Relaxed point defects in Nb2V2C3 (C2/m)

Each is one defect in a periodic cell, named by the atoms that it adds and removes. Nearby atoms may have rearranged, and its site needn't be the most stable one. Unless it was free, the lattice is the bulk crystal's, which may come from another functional.

One interstitial Se atom (C30Nb20SeV20), relaxed in r2SCAN with the lattice free:
71
Lattice="-3.7578 -7.7113 -5.1362 3.7577 -7.7113 5.1361 -10.3858 0 -0.0844" pbc="T T T"
Nb -10.366 -7.721 -4.464
C -11.868 -9.284 -3.895
C -6.7 -7.712 -3.887
C -11.869 -6.173 -3.893
V -7.878 -9.251 -3.37
V -2.684 -7.71 -3.353
V -7.915 -6.173 -3.407
Se -4.445 -6.173 -2.593
V -11.406 -12.334 -1.97
V -11.398 -9.251 -1.9
V -11.362 -6.173 -1.863
V -11.398 -3.094 -1.9
V -6.167 -10.799 -1.821
V -6.207 -7.71 -1.833
V -6.207 -4.636 -1.833
C -2.241 -10.791 -1.377
C -7.408 -9.284 -1.375
C -7.408 -6.173 -1.377
C -7.408 -3.062 -1.375
C -7.4 -12.331 -1.332
C -2.191 -7.712 -1.299
C -2.19 -4.634 -1.299
Nb -8.943 -13.884 -0.799
Nb -3.78 -12.323 -0.769
Nb -8.935 -10.8 -0.771
Nb -8.91 -7.721 -0.807
Nb -8.91 -4.625 -0.807
Nb -8.935 -1.546 -0.771
Nb -3.723 -9.246 -0.655
Nb -3.723 -3.099 -0.655
Nb -3.633 -6.173 -0.376
C -10.369 -12.338 -0.156
C -10.354 -9.266 -0.118
C -10.361 -6.173 -0.133
C -10.354 -3.08 -0.118
C -5.157 -13.884 -0.001
C -5.165 -10.791 -0.017
C -5.15 -7.719 0.022
C -5.15 -4.626 0.022
C -5.165 -1.555 -0.016
Nb -1.5 -13.884 0.326
Nb -1.41 -10.811 0.605
Nb -6.584 -9.257 0.637
Nb -6.584 -3.088 0.637
Nb -1.41 -1.535 0.605
Nb -6.609 -12.336 0.672
Nb -1.353 -7.734 0.719
Nb -6.576 -6.173 0.665
Nb -1.353 -4.611 0.719
C -2.942 -12.345 1.249
C -8.111 -10.773 1.241
C -8.119 -7.726 1.198
C -8.119 -4.62 1.198
C -2.892 -9.266 1.327
C -2.892 -3.08 1.327
C -2.793 -6.173 1.507
V 1.044 -6.173 1.707
V 1.074 -12.347 1.784
V -4.121 -10.806 1.766
V 1.034 -9.258 1.771
V -4.113 -7.723 1.836
V -4.113 -4.623 1.836
V 1.035 -3.087 1.772
V -7.648 -7.723 3.166
V -2.41 -9.258 3.315
V -2.419 -6.173 3.38
C 1.418 -6.173 3.58
C 1.517 -9.266 3.759
C -3.642 -7.726 3.804
Nb -0.022 -7.734 4.367
C -6.611 -7.719 4.98
